Relaxed surfaces of SnMn2Ru3 (P-3m1)

Miller indices refer to the conventional cell with roughly a = 4.4 Å, c = 5.3 Å. A slab's termination, or an adsorbate's site, needn't be the most stable one. Unless it was free, the lattice is the bulk crystal's, which may come from another functional.

A (0001) slab (8 Mn, 12 Ru and 4 Sn atoms), relaxed in RPBE with the first 10 atoms held:
24
Lattice="4.3627 0 0 0 7.583 0 0 0 24.2754" pbc="T T F"
Ru 0 0.026 9.917
Ru 2.181 3.817 9.917
Mn 2.181 1.307 10.774
Mn 0 5.098 10.774
Ru 0 2.581 11.651
Ru 2.181 6.373 11.651
Sn 0 0.051 12.624
Sn 2.181 3.843 12.624
Ru 2.181 1.313 13.597
Ru 0 5.104 13.597
Sn 0 0.021 7.17
Sn 2.181 3.813 7.17
Ru 2.181 1.287 8.34
Ru 0 5.079 8.34
Mn 0 2.568 8.929
Mn 2.181 6.359 8.929
Mn 0 2.6 14.406
Mn 2.181 6.392 14.406
Ru 0 0.093 15.357
Ru 2.181 3.885 15.357
Mn 2.181 1.386 16.155
Mn 0 5.178 16.155
Ru 0 2.522 16.793
Ru 2.181 6.314 16.793

A (0001) slab with N added as an adsorbate (16 Mn, 1 N, 24 Ru and 8 Sn atoms, net moment 1 μB), relaxed in RPBE with the first 32 atoms held:
49
Lattice="-8.7255 0 0 -4.3627 -7.583 0 0 0 24.2754" pbc="T T F"
Sn -8.725 -7.562 5.92
Sn -4.363 -7.562 5.92
Sn -6.544 -3.77 5.92
Sn -2.181 -3.77 5.92
Ru -10.907 -6.296 7.09
Ru -6.544 -6.296 7.09
Ru -8.725 -2.504 7.09
Ru -4.363 -2.504 7.09
Mn -8.725 -5.015 7.679
Mn -4.363 -5.015 7.679
Mn -6.544 -1.224 7.679
Mn -2.181 -1.224 7.679
Ru -8.725 -7.557 8.667
Ru -4.363 -7.557 8.667
Ru -6.544 -3.766 8.667
Ru -2.181 -3.766 8.667
Mn -10.907 -6.276 9.524
Mn -6.544 -6.276 9.524
Mn -8.725 -2.485 9.524
Mn -4.363 -2.485 9.524
Ru -8.725 -5.002 10.401
Ru -4.363 -5.002 10.401
Ru -6.544 -1.21 10.401
Ru -2.181 -1.21 10.401
Sn -8.725 -7.532 11.374
Sn -4.363 -7.532 11.374
Sn -6.544 -3.74 11.374
Sn -2.181 -3.74 11.374
Ru -10.907 -6.27 12.347
Ru -6.544 -6.27 12.347
Ru -8.725 -2.479 12.347
Ru -4.363 -2.479 12.347
Mn -8.755 -4.989 13.137
Mn -4.398 -5.006 13.171
Mn -6.524 -1.188 13.157
Mn -2.139 -1.177 13.154
Ru -8.643 -7.505 14.11
Ru -4.322 -7.502 14.136
Ru -6.595 -3.71 14.103
Ru -2.187 -3.7 14.114
Mn -4.552 -2.375 14.825
Mn -10.824 -6.26 14.91
Mn -6.451 -6.214 14.943
Mn -8.723 -2.413 14.918
Ru -8.622 -5.103 15.532
Ru -4.16 -4.914 15.576
Ru -2.284 -1.382 15.559
Ru -6.595 -1.233 15.579
N -3.252 -3.13 15.849

A (0001) slab with O added as an adsorbate (16 Mn, 1 O, 24 Ru and 8 Sn atoms, net moment 0.3 μB), relaxed in RPBE with the first 32 atoms held:
49
Lattice="-8.7255 0 0 -4.3627 -7.583 0 0 0 24.2754" pbc="T T F"
Sn -8.725 -7.562 5.92
Sn -4.363 -7.562 5.92
Sn -6.544 -3.77 5.92
Sn -2.181 -3.77 5.92
Ru -10.907 -6.296 7.09
Ru -6.544 -6.296 7.09
Ru -8.725 -2.504 7.09
Ru -4.363 -2.504 7.09
Mn -8.725 -5.015 7.679
Mn -4.363 -5.015 7.679
Mn -6.544 -1.224 7.679
Mn -2.181 -1.224 7.679
Ru -8.725 -7.557 8.667
Ru -4.363 -7.557 8.667
Ru -6.544 -3.766 8.667
Ru -2.181 -3.766 8.667
Mn -10.907 -6.276 9.524
Mn -6.544 -6.276 9.524
Mn -8.725 -2.485 9.524
Mn -4.363 -2.485 9.524
Ru -8.725 -5.002 10.401
Ru -4.363 -5.002 10.401
Ru -6.544 -1.21 10.401
Ru -2.181 -1.21 10.401
Sn -8.725 -7.532 11.374
Sn -4.363 -7.532 11.374
Sn -6.544 -3.74 11.374
Sn -2.181 -3.74 11.374
Ru -10.907 -6.27 12.347
Ru -6.544 -6.27 12.347
Ru -8.725 -2.479 12.347
Ru -4.363 -2.479 12.347
Mn -2.134 -1.18 13.148
Mn -8.777 -5 13.176
Mn -4.373 -4.986 13.158
Mn -6.501 -1.207 13.158
Ru -13.009 -7.49 14.067
Ru -8.669 -7.506 14.11
Ru -6.624 -3.732 14.125
Ru -2.231 -3.666 14.072
Mn -6.44 -6.209 14.901
Mn -4.475 -2.482 14.914
Mn -8.823 -2.38 14.895
Mn -10.743 -6.208 14.964
Ru -6.663 -1.29 15.549
Ru -2.343 -1.273 15.533
Ru -4.263 -5.077 15.574
Ru -8.504 -5.011 15.568
O -11.594 -5.879 16.561

A (0001) slab (16 Mn, 24 Ru and 8 Sn atoms), relaxed in RPBE with the first 32 atoms held:
48
Lattice="-8.7255 0 0 -4.3627 -7.583 0 0 0 24.2754" pbc="T T F"
Sn -8.725 -7.562 5.92
Sn -4.363 -7.562 5.92
Sn -6.544 -3.77 5.92
Sn -2.181 -3.77 5.92
Ru -10.907 -6.296 7.09
Ru -6.544 -6.296 7.09
Ru -8.725 -2.504 7.09
Ru -4.363 -2.504 7.09
Mn -8.725 -5.015 7.679
Mn -4.363 -5.015 7.679
Mn -6.544 -1.224 7.679
Mn -2.181 -1.224 7.679
Ru -8.725 -7.557 8.667
Ru -4.363 -7.557 8.667
Ru -6.544 -3.766 8.667
Ru -2.181 -3.766 8.667
Mn -10.907 -6.276 9.524
Mn -6.544 -6.276 9.524
Mn -8.725 -2.485 9.524
Mn -4.363 -2.485 9.524
Ru -8.725 -5.002 10.401
Ru -4.363 -5.002 10.401
Ru -6.544 -1.21 10.401
Ru -2.181 -1.21 10.401
Sn -8.725 -7.532 11.374
Sn -4.363 -7.532 11.374
Sn -6.544 -3.74 11.374
Sn -2.181 -3.74 11.374
Ru -10.907 -6.27 12.347
Ru -6.544 -6.27 12.347
Ru -8.725 -2.479 12.347
Ru -4.363 -2.479 12.347
Mn -8.779 -4.983 13.161
Mn -4.414 -4.981 13.159
Mn -6.494 -1.192 13.159
Mn -2.129 -1.188 13.161
Ru -12.984 -7.489 14.104
Ru -8.627 -7.494 14.107
Ru -6.648 -3.704 14.106
Ru -2.281 -3.697 14.104
Mn -10.778 -6.196 14.905
Mn -6.419 -6.205 14.905
Mn -8.853 -2.403 14.904
Mn -4.494 -2.413 14.904
Ru -8.558 -5.068 15.541
Ru -4.198 -5.075 15.539
Ru -6.7 -1.281 15.54
Ru -2.347 -1.289 15.542
